Relaxed structures from a DFT study of these cases:
- an O vacancy with added N near the interface of amorphous HfO2 on amorphous InGa3Zn2O8
- an O vacancy near the interface of amorphous HfO2 on amorphous InGa3Zn2O8

They can include metastable forms and reference structures, such as a clean host or a free molecule. Learned potentials proposed many of the starting structures, and made any amorphous part.

A periodic cell (Ga30Hf40In10NO159Zn20, charge +3, net moment 2 μB), relaxed in HSE06:
260
Lattice="11 0 0 0 11 0 0 0 25.96" pbc="T T T"
O 5.999 8.551 0.286
O 0.866 1.313 0.441
Ga 1.683 9.305 0.492
N 7.767 0.842 0.559
O 4.434 5.671 0.726
O 0.228 8.118 0.708
O 4.153 10.792 0.659
Zn 7.319 3.036 0.772
O 9.698 6.047 0.873
O 3.212 8.313 0.964
O 7.534 10.732 1.051
In 10.201 2.534 1.2
O 1.667 5.681 1.396
Zn 4.899 1.331 1.566
O 7.079 5.684 1.558
In 9.873 9.826 1.786
Zn 6.823 7.699 1.891
Ga 0.247 6.675 2.019
O 1.093 10.237 1.978
O 5.974 2.794 2.133
Zn 5.406 4.683 2.132
Ga 4.357 9.549 2.094
Ga 1.431 1.123 2.269
O 8.629 3.505 2.294
O 8.596 8.256 2.333
O 9.793 0.826 2.377
O 3.193 1.675 2.475
Ga 8.743 5.383 2.482
O 0.76 2.927 2.612
In 3.141 6.647 2.586
O 5.058 7.851 2.864
O 5.537 10.898 2.976
O 1.351 7.663 3.154
O 10.452 5.572 3.319
O 4.046 4.883 3.516
Zn 7.395 2.634 3.618
Zn 2.928 3.217 3.569
O 3.254 9.752 3.602
Ga 1.336 9.447 3.799
Ga 0.271 4.073 3.976
O 10.269 9.592 3.999
Zn 3.837 0.522 4.059
O 8.04 6.055 4.127
O 1.194 0.599 4.177
In 8.871 8.009 4.434
Ga 6.644 10.613 4.382
In 10.081 0.765 4.478
Ga 5.248 7.857 4.735
O 6.904 8.855 4.706
O 7.939 0.938 4.79
O 1.851 4.337 4.861
O 3.33 6.983 4.91
O 10.203 2.962 5.005
O 6.506 3.542 5.021
O 3.528 1.987 5.246
Ga 3.435 5.2 5.353
Ga 7.129 5.175 5.462
O 5.76 6.373 5.678
O 1.486 9.251 5.667
O 5.759 0.246 5.892
In 1.778 1.146 6.135
Zn 4.981 2.893 6.176
Ga 2.686 8.07 6.247
O 9.6 7.85 6.37
O 4.514 8.655 6.409
O 10.706 0.294 6.543
Ga 7.38 1.087 6.696
Zn 10.858 9.273 6.706
Ga 10.377 3.385 6.789
O 4.068 4.518 6.922
Ga 4.734 10.348 7.128
O 7.883 5.168 7.167
O 10.484 5.116 7.313
O 0.926 2.564 7.38
Zn 5.643 7.15 7.42
O 3.008 10.964 7.391
O 6.257 2.294 7.529
O 8.984 2.306 7.493
Ga 9.074 6.575 7.588
O 8.25 10.734 7.693
O 2.025 7.345 7.768
Ga 9.82 0.664 8.167
O 7.371 7.609 8.227
Zn 0.872 5.85 8.337
In 7.637 3.611 8.625
O 0.394 9.765 8.639
O 5.783 10.406 8.591
Ga 7.428 9.394 8.825
Ga 4.184 4.654 8.865
O 4.538 6.626 8.928
Ga 2.173 10.3 8.919
Zn 1.744 2.65 9.046
Zn 5.454 1.519 9.18
O 3.746 2.851 9.17
O 10.169 6.893 9.184
Ga 2.837 7.355 9.491
O 6.016 4.619 9.612
O 2.353 5.433 9.646
O 3.451 9.148 9.563
O 1.938 0.752 9.971
O 9.867 0.999 9.984
Ga 10.703 8.678 9.999
O 7.157 2.067 10.053
O 8.931 9.333 10.082
In 6.324 6.645 10.215
O 8.848 4.18 10.382
O 6.413 8.84 10.47
O 1.312 7.825 10.614
Ga 9.543 5.874 10.667
Ga 4.841 9.868 10.667
O 4.826 0.683 10.778
O 1.109 3.126 10.784
Ga 8.29 0.977 10.993
Zn 0.437 0.465 11.101
In 3.308 1.973 11.203
O 8.153 6.883 11.182
Zn 7.22 3.526 11.491
Ga 1.841 4.766 11.451
O 3.558 3.996 11.706
O 10.949 5.317 11.706
Ga 7.947 8.849 11.652
O 5.078 6.654 11.881
O 0.072 9.609 11.855
In 10.257 3.184 12.047
O 7.723 10.725 12.2
O 4.466 9.329 12.361
O 8.356 2.156 12.474
Ga 4.742 5.035 12.546
Ga 1.133 8.053 12.495
O 10.977 1.317 12.798
O 2.119 6.336 12.833
O 2.816 0.963 12.937
O 6.3 4.171 12.984
Zn 5.689 8.062 13.151
O 1.304 3.747 13.316
O 7.579 8.303 13.344
O 10.606 7.405 13.429
Zn 10.415 10.46 13.462
Zn 3.454 10.24 13.595
O 9.739 4.215 13.879
Hf 0.285 5.529 13.889
Hf 7.457 0.848 14.072
Hf 1.543 1.952 14.084
O 2.104 8.628 14.075
O 4.373 5.241 14.407
Zn 8.934 7.509 14.434
O 5.759 2.076 14.717
Hf 3.222 6.925 14.681
O 8.975 10.732 14.73
Hf 5.876 4.062 15.025
O 4.962 7.947 14.959
O 0.611 10.906 15.067
O 6.159 10.652 15.219
O 8.477 2.174 15.362
O 1.745 5.652 15.363
O 3.004 2.386 15.506
O 3.369 10.557 15.512
O 0.335 2.345 15.711
O 7.458 5.073 15.678
O 10.201 5.931 15.683
Hf 9.279 4.074 15.888
Hf 9.978 0.915 16.096
Hf 4.637 0.997 16.075
O 8.046 7.936 16.09
Hf 1.644 9.505 16.116
Hf 6.233 8.888 16.337
O 2.753 7.671 16.59
O 0.082 8.153 16.684
Hf 0.806 6.248 17.05
Hf 1.881 3.012 17.141
O 5.522 4.048 17.063
O 0.065 4.139 17.172
O 5.59 7.214 17.539
O 10.213 10.449 17.482
O 6.002 1.247 17.564
Hf 9.224 8.596 17.616
O 8.568 4.373 17.848
Hf 6.906 5.621 17.774
O 5.024 9.731 17.85
O 7.584 9.788 17.772
O 3.576 1.908 17.88
O 9.607 1.904 17.9
O 2.248 10.07 17.899
O 2.295 4.839 18.016
Hf 3.794 8.092 18.384
O 1.134 1.749 18.53
O 8.307 6.985 18.644
Hf 5.367 2.853 18.763
O 10.894 5.814 18.915
Hf 10.162 3.704 18.976
O 1.769 7.527 18.989
Hf 6.489 10.941 19.108
Hf 10.17 0.466 19.241
Hf 2.758 0.512 19.266
O 6.258 4.75 19.498
O 10.224 8.563 19.503
O 3.942 6.433 19.639
O 7.023 2.169 19.742
Hf 1.891 5.627 19.894
O 4.726 0.932 19.969
O 3.363 9.403 20.072
O 8.418 10.836 20.071
Hf 9.561 6.703 20.209
O 0.873 10.811 20.178
O 0.866 3.901 20.341
O 4.269 3.434 20.401
Hf 1.135 8.816 20.446
O 9.988 2.117 20.467
O 9.097 4.704 20.519
O 6.227 9.629 20.709
O 2.465 1.572 21.139
Hf 4.812 5.298 21.132
Hf 7.649 3.42 21.187
O 0.436 6.87 21.27
Hf 0.683 2.292 21.551
O 8.404 7.617 21.647
Hf 8.148 9.695 21.74
O 2.742 5.651 21.751
Hf 4.511 9.05 21.819
Hf 4.314 1.943 21.933
O 6.737 5.023 22.026
O 5.301 7.14 22.001
O 10.21 9.701 22.009
O 2.342 8.501 22.123
O 6.376 2.087 22.377
O 4.388 10.903 22.503
O 8.765 2.92 22.842
O 4.392 3.922 22.855
Hf 1.649 6.845 22.996
Hf 7.084 6.821 22.994
O 0.705 3.463 23.17
O 6.787 8.947 23.166
O 0.457 1.018 23.323
O 8.456 10.95 23.51
Hf 10.736 10.214 23.827
O 0.266 8.239 23.912
O 3.346 1.609 23.971
Hf 7.396 1.757 24.043
O 4.202 8.793 24.047
Hf 9.94 4.046 24.113
O 8.678 5.587 24.062
O 0.304 5.815 24.408
O 5.804 6.082 24.541
O 2.922 6.247 24.563
Hf 3.994 10.761 24.55
O 6.06 0.216 24.653
Hf 1.534 2.138 24.735
Hf 4.579 4.343 24.735
O 8.031 7.672 24.873
O 1.835 10.254 24.891
Hf 7.378 9.63 25.009
O 6.125 3.133 25.12
Hf 10.011 7.297 25.197
O 8.821 2.839 25.38
O 2.809 3.667 25.41
Hf 4.445 7.397 25.501
O 9.519 9.652 25.482
O 0.234 3.657 25.67
Ga 1.624 5.076 25.663
Zn 7.484 5.836 25.674

A periodic cell (Ga30Hf40In10NO159Zn20, charge +2, net moment 1 μB), relaxed in HSE06:
260
Lattice="11 0 0 0 11 0 0 0 25.96" pbc="T T T"
N 8.421 1.346 0.019
O 8.25 0.097 0.421
O 5.956 8.678 0.366
O 0.847 1.287 0.454
Ga 1.692 9.364 0.534
Zn 7.27 3.04 0.684
O 0.119 8.325 0.746
O 4.061 10.839 0.666
O 4.42 5.704 0.787
O 9.737 6.195 0.931
O 3.207 8.318 0.914
In 10.062 2.407 1.224
O 1.617 5.719 1.428
Zn 4.915 1.371 1.483
O 7.075 5.773 1.72
Zn 6.831 7.736 1.886
In 9.909 9.893 1.92
Ga 0.238 6.794 2.035
Ga 4.43 9.552 2.025
O 1.147 10.31 2.039
O 6.026 2.792 2.112
Zn 5.462 4.7 2.174
Ga 1.467 1.196 2.271
O 8.656 3.546 2.356
O 8.516 8.458 2.403
O 3.234 1.737 2.465
O 0.725 2.958 2.535
Ga 8.78 5.407 2.513
In 3.182 6.649 2.532
O 9.762 0.83 2.56
O 5.057 7.86 2.874
O 5.651 10.902 2.866
O 1.423 7.733 3.119
O 10.495 5.631 3.339
O 4.079 4.904 3.534
Zn 7.445 2.646 3.612
Zn 2.994 3.24 3.593
O 3.35 9.791 3.587
Ga 1.433 9.497 3.822
Ga 0.288 4.09 3.925
Zn 3.916 0.561 4.011
O 10.338 9.59 4.093
O 1.253 0.661 4.213
O 8.13 6.101 4.197
Ga 6.674 10.614 4.333
In 8.874 8.059 4.483
In 10.132 0.791 4.588
Ga 5.24 7.87 4.734
O 7.956 0.934 4.827
O 1.869 4.326 4.841
O 6.894 8.872 4.767
O 3.326 6.992 4.923
O 10.25 2.991 5.013
O 6.55 3.576 5.008
O 3.609 2.017 5.226
Ga 3.44 5.214 5.352
Ga 7.165 5.209 5.468
O 5.767 6.379 5.671
O 1.553 9.289 5.689
O 5.741 0.242 5.839
In 1.86 1.221 6.141
Zn 5.039 2.942 6.156
Ga 2.701 8.062 6.271
O 9.618 7.897 6.421
O 4.522 8.649 6.433
O 10.77 0.333 6.607
Ga 7.347 1.047 6.678
Zn 10.905 9.302 6.707
Ga 10.425 3.427 6.787
O 4.076 4.527 6.925
Ga 4.745 10.353 7.105
O 7.892 5.191 7.189
O 10.502 5.155 7.32
O 3.043 0.01 7.41
O 1.003 2.647 7.363
Zn 5.658 7.155 7.414
O 6.284 2.293 7.514
O 9.045 2.356 7.519
Ga 9.093 6.593 7.601
O 8.271 10.753 7.689
O 2.034 7.346 7.789
Ga 9.816 0.712 8.178
O 7.377 7.619 8.232
Zn 0.887 5.855 8.365
In 7.66 3.611 8.62
O 5.814 10.433 8.554
O 0.432 9.746 8.654
Ga 7.44 9.405 8.817
Ga 4.194 4.653 8.863
O 4.549 6.626 8.926
Ga 2.194 10.31 8.916
Zn 1.758 2.656 9.057
Zn 5.461 1.517 9.168
O 3.766 2.847 9.179
O 10.18 6.897 9.21
Ga 2.855 7.358 9.504
O 6.027 4.614 9.61
O 3.471 9.155 9.564
O 2.372 5.428 9.66
O 1.946 0.756 9.975
O 9.87 0.998 10.001
O 7.164 2.062 10.043
Ga 10.717 8.676 10.004
O 8.935 9.335 10.079
In 6.326 6.644 10.205
O 8.851 4.175 10.396
O 6.413 8.845 10.457
O 1.336 7.819 10.625
Ga 9.543 5.87 10.679
Ga 4.847 9.865 10.684
O 4.842 0.678 10.775
O 1.105 3.127 10.785
Ga 8.284 0.969 10.996
Zn 0.446 0.449 11.101
In 3.322 1.962 11.208
O 8.148 6.88 11.177
Zn 7.214 3.518 11.489
Ga 1.844 4.758 11.462
Ga 7.946 8.843 11.644
O 3.557 3.98 11.721
O 10.95 5.312 11.71
O 0.068 9.593 11.85
O 5.079 6.647 11.874
In 10.249 3.17 12.039
O 7.706 10.713 12.193
O 4.479 9.323 12.373
O 8.341 2.143 12.474
Ga 4.746 5.029 12.546
Ga 1.132 8.032 12.498
O 10.964 1.3 12.79
O 2.116 6.311 12.835
O 2.801 0.937 12.925
O 6.294 4.157 12.986
Zn 5.694 8.045 13.16
O 1.291 3.727 13.316
O 7.585 8.29 13.336
O 10.602 7.392 13.428
Zn 10.401 10.441 13.456
Zn 3.444 10.217 13.601
O 9.726 4.195 13.868
Hf 0.271 5.51 13.89
Hf 7.435 0.828 14.07
Hf 1.53 1.929 14.078
O 2.101 8.607 14.067
O 4.362 5.224 14.404
Zn 8.931 7.495 14.445
O 5.738 2.057 14.709
Hf 3.211 6.903 14.687
O 8.956 10.712 14.718
Hf 5.855 4.04 15.034
O 4.95 7.925 14.954
O 0.592 10.874 15.057
O 6.142 10.63 15.216
O 8.457 2.15 15.355
O 1.723 5.635 15.361
O 2.987 2.374 15.492
O 3.347 10.54 15.508
O 0.321 2.311 15.699
O 7.436 5.054 15.673
O 10.173 5.911 15.672
Hf 9.253 4.052 15.879
Hf 9.959 0.886 16.091
Hf 4.613 0.978 16.072
O 8.028 7.917 16.088
Hf 1.62 9.472 16.115
Hf 6.216 8.866 16.349
O 2.741 7.651 16.582
O 0.061 8.125 16.673
Hf 1.855 2.979 17.133
O 5.496 4.022 17.062
Hf 0.777 6.22 17.056
O 0.036 4.111 17.152
O 5.576 7.188 17.535
O 10.186 10.417 17.473
O 5.973 1.22 17.555
Hf 9.202 8.554 17.633
O 8.536 4.329 17.829
Hf 6.895 5.598 17.792
O 7.556 9.747 17.782
O 3.543 1.876 17.861
O 9.587 1.878 17.884
O 5.003 9.704 17.854
O 2.231 10.038 17.885
O 2.271 4.806 17.993
Hf 3.773 8.065 18.389
O 1.099 1.7 18.506
O 8.308 6.927 18.635
Hf 5.332 2.826 18.765
O 10.86 5.778 18.903
Hf 10.13 3.685 18.966
O 1.75 7.486 18.968
Hf 6.467 10.929 19.111
Hf 10.165 0.444 19.225
Hf 2.725 0.475 19.261
O 6.252 4.71 19.51
O 10.226 8.495 19.483
O 3.931 6.409 19.627
O 7.001 2.134 19.715
O 4.683 0.92 19.949
Hf 1.871 5.586 19.88
O 8.413 10.805 20.034
O 3.336 9.374 20.071
O 0.851 10.749 20.157
O 0.835 3.865 20.306
Hf 9.546 6.674 20.262
O 4.22 3.429 20.374
O 9.939 2.093 20.466
O 9.068 4.663 20.507
Hf 1.114 8.752 20.452
O 6.189 9.665 20.741
O 2.398 1.552 21.105
Hf 4.799 5.287 21.143
Hf 7.614 3.385 21.18
O 0.444 6.811 21.26
O 8.248 7.64 21.491
Hf 0.625 2.286 21.557
O 2.733 5.567 21.709
Hf 8.103 9.698 21.722
Hf 4.473 9.021 21.839
Hf 4.231 1.943 21.915
O 6.721 4.981 22.048
O 5.288 7.123 21.998
O 10.225 9.581 21.964
O 2.355 8.42 22.118
O 6.27 2.091 22.283
O 4.355 10.902 22.506
O 4.332 3.9 22.84
O 8.671 2.917 22.921
Hf 1.705 6.728 23.039
Hf 7.136 6.782 23.009
O 0.608 3.453 23.162
O 6.819 8.852 23.203
O 8.199 0.007 23.333
O 0.423 0.964 23.265
O 9.105 6.008 23.497
Hf 10.917 10.049 23.723
O 3.248 1.611 23.944
O 0.458 8.129 23.942
Hf 7.214 1.711 23.989
Hf 9.808 4.226 24.019
O 4.223 8.825 24.053
O 3.122 6.237 24.425
O 0.396 5.77 24.549
O 5.816 5.992 24.56
Hf 3.962 10.781 24.553
O 6.017 0.176 24.75
Hf 1.413 2.082 24.698
Hf 4.437 4.335 24.721
O 1.841 10.263 24.886
O 9.485 9.407 24.979
Hf 7.363 9.59 24.99
O 5.838 2.953 25.136
Hf 9.973 7.319 25.14
O 7.914 7.479 25.051
O 2.637 3.664 25.41
O 8.333 4.052 25.375
Hf 4.467 7.377 25.464
O 10.96 3.512 25.621
Zn 7.405 5.701 25.781
Ga 1.332 4.851 25.869

A periodic cell (Ga30Hf40In10NO159Zn20, charge +2, net moment 1 μB), relaxed in HSE06:
260
Lattice="11 0 0 0 11 0 0 0 25.96" pbc="T T T"
N 7.826 0.752 0.28
O 5.944 8.599 0.321
O 0.867 1.325 0.423
Ga 1.659 9.285 0.486
O 4.118 10.799 0.645
O 4.432 5.661 0.719
O 0.246 8.063 0.689
Zn 7.341 2.685 0.832
O 9.677 6.018 0.854
O 3.196 8.3 0.957
O 7.602 10.681 1.042
In 10.209 2.578 1.182
O 1.67 5.654 1.413
Zn 4.869 1.319 1.567
O 7.064 5.722 1.588
In 9.792 9.883 1.754
Zn 6.828 7.728 1.859
Ga 0.237 6.657 2.003
O 1.041 10.222 1.96
Zn 5.431 4.67 2.108
Ga 4.365 9.53 2.054
O 5.947 2.772 2.169
Ga 1.385 1.109 2.254
O 8.611 3.489 2.306
O 8.612 8.246 2.325
O 9.843 0.871 2.378
O 3.156 1.661 2.462
Ga 8.72 5.369 2.476
O 0.768 2.94 2.608
In 3.139 6.646 2.577
O 5.049 7.838 2.864
O 5.507 10.889 2.974
O 1.331 7.643 3.158
O 10.436 5.561 3.306
Zn 2.903 3.224 3.519
O 4.048 4.869 3.505
Zn 7.386 2.644 3.636
O 3.228 9.735 3.559
Ga 1.311 9.432 3.772
Zn 3.792 0.506 4.027
Ga 0.261 4.074 3.971
O 10.244 9.61 4.004
O 8.054 6.046 4.149
O 1.187 0.596 4.174
In 8.87 8.009 4.42
Ga 6.632 10.615 4.361
In 10.075 0.769 4.475
Ga 5.249 7.852 4.723
O 6.901 8.858 4.698
O 7.933 0.935 4.789
O 1.844 4.323 4.861
O 3.327 6.967 4.909
O 10.201 2.961 5.01
O 6.512 3.54 5.052
O 3.528 1.971 5.235
Ga 3.434 5.181 5.335
Ga 7.13 5.18 5.472
O 1.477 9.245 5.65
O 5.761 6.377 5.682
O 5.765 0.237 5.893
In 1.776 1.153 6.122
Zn 4.973 2.878 6.167
Ga 2.674 8.063 6.229
O 9.591 7.853 6.37
O 4.503 8.655 6.398
O 10.702 0.298 6.549
Ga 7.37 1.079 6.689
Zn 10.85 9.28 6.688
Ga 10.377 3.385 6.788
O 4.063 4.509 6.916
Ga 4.726 10.347 7.118
O 7.88 5.171 7.182
O 10.484 5.118 7.309
O 0.928 2.565 7.379
Zn 5.631 7.164 7.416
O 3.001 10.964 7.387
O 6.25 2.285 7.533
O 8.984 2.31 7.498
Ga 9.072 6.577 7.585
O 8.242 10.738 7.703
O 2.022 7.35 7.764
Ga 9.815 0.667 8.168
O 7.36 7.612 8.231
Zn 0.873 5.852 8.328
In 7.63 3.605 8.625
O 0.39 9.76 8.636
O 5.767 10.396 8.59
Ga 7.421 9.396 8.828
Ga 4.182 4.653 8.853
O 4.532 6.627 8.925
Ga 2.166 10.299 8.913
Zn 1.742 2.648 9.045
Zn 5.449 1.514 9.181
O 3.741 2.852 9.173
O 10.165 6.891 9.183
Ga 2.831 7.355 9.487
O 6.01 4.619 9.606
O 2.348 5.434 9.643
O 3.441 9.148 9.57
O 1.933 0.75 9.969
O 9.864 0.995 9.987
Ga 10.7 8.675 9.996
O 7.153 2.063 10.059
O 8.928 9.329 10.085
In 6.321 6.645 10.207
O 8.843 4.176 10.383
O 6.412 8.843 10.474
O 1.306 7.821 10.616
Ga 9.54 5.869 10.666
Ga 4.836 9.868 10.666
O 4.816 0.684 10.777
O 1.111 3.126 10.786
Ga 8.289 0.975 10.999
Zn 0.435 0.46 11.103
In 3.299 1.977 11.204
O 8.149 6.879 11.178
Zn 7.222 3.523 11.496
Ga 1.839 4.769 11.451
O 3.554 4 11.709
O 10.947 5.315 11.706
Ga 7.947 8.846 11.656
O 5.082 6.655 11.88
O 0.069 9.607 11.86
In 10.259 3.183 12.059
O 7.723 10.722 12.206
O 4.471 9.332 12.364
O 8.357 2.154 12.478
Ga 4.741 5.038 12.549
Ga 1.128 8.05 12.499
O 10.978 1.314 12.798
O 2.116 6.333 12.834
O 2.81 0.963 12.936
O 6.291 4.163 12.983
Zn 5.69 8.061 13.156
O 1.299 3.74 13.321
O 7.584 8.294 13.346
O 10.602 7.401 13.43
Zn 10.415 10.462 13.469
Zn 3.458 10.242 13.599
O 9.735 4.218 13.881
Hf 0.284 5.527 13.895
Hf 7.455 0.848 14.085
Hf 1.543 1.946 14.098
O 2.102 8.628 14.073
O 4.373 5.247 14.408
Zn 8.932 7.497 14.451
O 5.756 2.075 14.729
Hf 3.219 6.929 14.69
O 8.977 10.733 14.738
Hf 5.874 4.062 15.034
O 4.958 7.95 14.959
O 0.615 10.918 15.07
O 6.161 10.652 15.221
O 8.474 2.173 15.369
O 1.742 5.654 15.367
O 2.999 2.383 15.516
O 3.369 10.561 15.509
O 0.323 2.358 15.711
O 7.459 5.072 15.668
O 10.199 5.93 15.685
Hf 9.28 4.073 15.899
Hf 9.979 0.919 16.107
Hf 4.641 0.994 16.097
O 8.039 7.927 16.102
Hf 1.642 9.509 16.126
Hf 6.227 8.891 16.351
O 2.745 7.677 16.593
O 0.077 8.156 16.682
O 5.52 4.055 17.06
Hf 0.805 6.252 17.062
Hf 1.883 3.02 17.155
O 0.065 4.142 17.182
O 5.58 7.23 17.546
O 10.219 10.451 17.486
O 6.021 1.26 17.568
Hf 9.222 8.599 17.627
O 8.563 4.381 17.844
Hf 6.902 5.638 17.779
O 5.018 9.755 17.838
O 7.583 9.792 17.771
O 3.589 1.919 17.889
O 9.606 1.908 17.907
O 2.262 10.076 17.894
O 2.294 4.856 18.02
Hf 3.778 8.115 18.402
O 1.145 1.742 18.517
O 8.296 6.99 18.655
Hf 5.382 2.866 18.777
O 10.882 5.822 18.912
Hf 10.153 3.709 18.991
O 1.755 7.548 18.998
Hf 6.503 10.957 19.122
Hf 2.78 0.513 19.28
Hf 10.178 0.47 19.252
O 6.239 4.784 19.485
O 10.21 8.561 19.503
O 3.934 6.461 19.657
O 7.039 2.195 19.754
Hf 1.887 5.648 19.907
O 4.752 0.939 19.967
O 3.373 9.422 20.072
O 8.425 10.845 20.069
Hf 9.552 6.696 20.223
O 0.891 10.821 20.171
O 0.871 3.909 20.325
O 4.303 3.435 20.425
O 10.012 2.116 20.471
O 9.092 4.699 20.524
Hf 1.103 8.829 20.477
O 6.238 9.627 20.7
O 2.489 1.594 21.123
Hf 7.641 3.421 21.243
Hf 4.82 5.31 21.153
O 0.433 6.854 21.267
Hf 0.707 2.3 21.552
O 8.422 7.61 21.668
Hf 8.159 9.685 21.747
O 2.742 5.64 21.756
Hf 4.526 9.049 21.824
Hf 4.344 1.95 21.96
O 6.746 5.044 22.034
O 5.298 7.138 22.026
O 10.261 9.689 21.964
O 2.341 8.495 22.113
O 6.394 2.075 22.405
O 4.354 10.901 22.479
O 8.782 2.932 22.861
O 4.417 3.932 22.877
Hf 1.652 6.841 23.007
Hf 7.089 6.87 23.042
O 0.713 3.478 23.164
O 6.794 8.956 23.165
O 0.491 1.026 23.304
O 8.483 10.934 23.445
Hf 10.783 10.209 23.803
O 0.258 8.221 23.873
O 3.347 1.612 23.963
O 4.194 8.785 24.034
Hf 7.452 1.725 24.099
Hf 9.956 4.081 24.119
O 8.693 5.636 24.066
O 0.312 5.822 24.407
Hf 3.988 10.753 24.535
O 6.005 0.211 24.592
O 5.827 6.079 24.568
O 2.911 6.269 24.575
Hf 1.543 2.164 24.73
Hf 4.633 4.324 24.768
O 8.021 7.729 24.935
O 1.81 10.223 24.876
Hf 7.421 9.76 25.073
O 6.155 3.11 25.159
Hf 10.001 7.319 25.188
O 8.871 2.873 25.378
O 2.838 3.671 25.412
Hf 4.462 7.405 25.499
O 9.612 9.66 25.456
O 0.272 3.682 25.663
Ga 1.66 5.095 25.66
Zn 7.527 5.817 25.708
